Relaxed structures: Fm-3m PbSe(100) on P-3m1 CaMg2N2(0001)

3 cells of PbSe(100) on 5 of CaMg2N2(0001), with [001] along [1-100]; the film is strained by −0.7% and −4.4% in the plane and +0.9% along its normal. The learned potential PET-MAD placed the film on the substrate, for up to three pairs of terminations. DFT then relaxed up to 6 Å on each side of the interface, with the rest of the substrate held and the rest of the film rigid, and the same atoms of each slab alone.

The strained slab of Fm-3m PbSe(100) alone (24 Pb and 24 Se atoms), relaxed in r2SCAN+rVV10:
48
Lattice="0 6.1023 0 -8.8079 -3.0511 0 0 0 34.56" pbc="T T F"
Se -7.592 -1.534 6.505
Se -4.656 1.517 6.505
Se -1.72 4.569 6.505
Pb -4.655 -1.532 6.553
Pb -7.591 1.519 6.553
Pb -1.719 1.519 6.553
Pb -7.59 -1.532 9.461
Se -4.654 -1.533 9.479
Se -7.59 1.518 9.479
Pb -4.654 1.519 9.461
Se -1.718 1.518 9.479
Pb -1.718 4.57 9.461
Se -7.596 -1.531 12.638
Pb -4.66 -1.531 12.638
Pb -7.596 1.52 12.638
Se -4.66 1.52 12.638
Pb -1.724 1.52 12.638
Se -1.724 4.572 12.638
Pb -7.596 -1.531 15.737
Se -4.66 -1.531 15.737
Se -7.596 1.52 15.737
Pb -4.66 1.52 15.737
Se -1.724 1.52 15.737
Pb -1.724 4.572 15.737
Se -7.596 -1.531 18.835
Pb -4.66 -1.531 18.835
Pb -7.596 1.52 18.835
Se -4.66 1.52 18.835
Pb -1.724 1.52 18.835
Se -1.724 4.572 18.835
Pb -7.596 -1.531 21.934
Se -4.66 -1.531 21.934
Se -7.596 1.52 21.934
Pb -4.66 1.52 21.934
Se -1.724 1.52 21.934
Pb -1.724 4.572 21.934
Se -7.591 -1.539 25.132
Pb -4.656 -1.533 25.137
Pb -7.592 1.518 25.137
Se -4.655 1.512 25.132
Pb -1.72 1.518 25.137
Se -1.72 4.563 25.132
Pb -7.597 -1.538 28.047
Pb -4.661 1.513 28.047
Pb -1.725 4.564 28.047
Se -4.658 -1.544 28.052
Se -7.594 1.507 28.052
Se -1.722 1.507 28.052
